Relaxed point defects in NbMo2Te5Ge2 (I-42m)

Each is one defect in a periodic cell, named by the atoms that it adds and removes. Nearby atoms may have rearranged, and its site needn't be the most stable one. Unless it was free, the lattice is the bulk crystal's, which may come from another functional.

One Mo vacancy (Ge16Mo15Nb8Te40, net moment 1 μB), relaxed in r2SCAN+rVV10:
79
Lattice="0 -9.5576 9.4445 9.5576 0 9.4445 0 9.5576 9.4445" pbc="T T T"
Nb 0.016 0.009 3.155
Te 0.007 -2.403 4.719
Te 2.415 0.005 4.721
Te 0.02 2.412 4.708
Nb 0.002 0.009 6.246
Te 4.787 -0.003 7.091
Te 0.016 4.768 7.077
Ge 1.558 1.553 7.916
Te 1.56 -1.549 7.95
Te 2.376 -4.754 9.45
Te 4.784 -2.362 9.443
Mo 3.281 0 9.445
Mo 6.287 0 9.445
Te 4.784 2.362 9.446
Mo 0 3.258 9.437
Te 2.376 4.754 9.439
Mo 0 -3.258 9.452
Te 1.603 -8.068 10.806
Te 7.961 -1.581 10.943
Te 1.56 1.549 10.939
Nb 4.8 -4.765 10.976
Ge 1.558 -1.553 10.974
Ge 8.038 1.568 10.955
Nb 4.799 4.76 10.979
Ge 1.349 7.754 11.132
Te 0.016 -4.768 11.812
Te 4.787 0.003 11.798
Ge 3.239 -6.358 12.621
Nb 0.002 -0.009 12.643
Ge 3.232 3.211 12.637
Ge 6.343 6.336 12.646
Te 6.334 -6.36 12.659
Te 3.225 -3.216 12.677
Ge 6.33 -3.238 12.661
Te 6.376 3.212 12.664
Te 3.272 6.31 12.7
Mo 4.797 1.506 14.144
Mo 4.801 -8.062 14.183
Mo 1.515 -4.779 14.167
Mo 8.061 -4.779 14.167
Te 0.02 -2.412 14.181
Mo 4.801 -1.496 14.151
Te 2.415 -0.005 14.168
Te 7.163 0.007 14.16
Te 0.007 2.403 14.17
Mo 1.512 4.779 14.167
Mo 8.072 4.779 14.167
Mo 4.797 8.052 14.19
Te 3.272 3.248 15.633
Te 3.225 -6.341 15.657
Ge 6.33 -6.32 15.672
Ge 3.239 -3.2 15.712
Te 6.334 -3.197 15.674
Nb 0.016 -0.009 15.734
Ge 6.343 3.222 15.688
Ge 3.232 6.346 15.697
Te 6.376 6.345 15.669
Te 9.556 -4.737 16.526
Te 4.696 0.018 16.503
Ge 1.349 1.804 17.202
Te 7.961 -7.976 17.391
Nb 4.8 -4.792 17.358
Ge 7.988 -1.527 17.38
Te 7.973 1.555 17.388
Nb 4.799 4.798 17.354
Ge 8.038 7.99 17.379
Te 1.603 -1.489 17.528
Mo 9.551 -6.251 18.88
Te 7.201 -4.76 18.894
Te 4.735 -2.402 18.908
Mo 6.263 0 18.889
Te 4.735 2.402 18.87
Te 7.201 4.76 18.884
Mo 9.551 6.251 18.898
Te 7.973 -1.555 20.39
Ge 7.988 1.527 20.398
Te 4.696 -0.018 21.275
Te 9.556 4.737 21.252
Te 7.163 -0.007 23.619
